Relaxed structures: Fm-3m Au(100) on Pa-3 SrN2O6(100)

13 cells of Au(100) on 2 of SrN2O6(100), with [05-1] along [011]; the film is strained by +3.7% and +3.7% in the plane and −6.7% along its normal. The learned potential PET-MAD placed the film on the substrate, for up to three pairs of terminations. DFT then relaxed up to 6 Å on each side of the interface, with the rest of the substrate held and the rest of the film rigid, and the same atoms of each slab alone.

The strained slab of Fm-3m Au(100) alone (Au78), relaxed in r2SCAN+rVV10:
78
Lattice="7.684 7.684 0 -7.684 7.684 0 0 0 23.04" pbc="T T F"
Au -1.26 2.712 6.812
Au 1.695 3.303 6.812
Au -4.807 5.076 6.812
Au -1.851 5.667 6.812
Au 1.104 6.259 6.812
Au 4.059 6.85 6.812
Au 7.015 7.441 6.812
Au -5.398 8.032 6.812
Au -2.442 8.623 6.812
Au 0.513 9.214 6.812
Au 3.468 9.805 6.812
Au -3.033 11.578 6.812
Au -0.078 12.169 6.812
Au 0.513 1.53 8.683
Au -3.034 3.894 8.683
Au -0.078 4.485 8.683
Au 2.877 5.076 8.683
Au -3.625 6.85 8.683
Au -0.669 7.441 8.683
Au 2.286 8.032 8.683
Au 5.241 8.623 8.683
Au -4.216 9.805 8.683
Au -1.26 10.396 8.683
Au 1.695 10.987 8.683
Au -1.852 13.351 8.683
Au 1.104 13.942 8.683
Au -1.261 2.712 10.584
Au 1.695 3.303 10.584
Au -4.807 5.076 10.584
Au -1.852 5.667 10.584
Au 1.104 6.259 10.584
Au 4.059 6.85 10.584
Au 7.014 7.441 10.584
Au -5.398 8.032 10.584
Au -2.443 8.623 10.584
Au 0.513 9.214 10.584
Au 3.468 9.805 10.584
Au -3.034 11.578 10.584
Au -0.079 12.169 10.584
Au 0.512 1.53 12.488
Au -3.034 3.894 12.488
Au -0.079 4.485 12.488
Au 2.877 5.076 12.488
Au -3.625 6.849 12.488
Au -0.67 7.441 12.488
Au 2.286 8.032 12.488
Au 5.241 8.623 12.488
Au -4.216 9.805 12.488
Au -1.261 10.396 12.488
Au 1.695 10.987 12.488
Au -1.852 13.351 12.488
Au 1.104 13.942 12.488
Au -1.26 2.709 14.431
Au 1.695 3.3 14.431
Au -4.807 5.074 14.431
Au -1.852 5.665 14.431
Au 1.104 6.256 14.431
Au 4.059 6.847 14.431
Au 7.015 7.438 14.431
Au -5.398 8.029 14.431
Au -2.443 8.62 14.431
Au 0.513 9.211 14.431
Au 3.468 9.802 14.431
Au -3.034 11.575 14.431
Au -0.078 12.166 14.431
Au 0.515 1.529 16.329
Au -3.032 3.894 16.329
Au -0.076 4.485 16.329
Au 2.879 5.076 16.329
Au -3.623 6.849 16.329
Au -0.668 7.44 16.329
Au 2.288 8.031 16.329
Au 5.243 8.622 16.329
Au -4.214 9.804 16.329
Au -1.259 10.395 16.329
Au 1.697 10.986 16.329
Au -1.85 13.351 16.329
Au 1.106 13.942 16.329
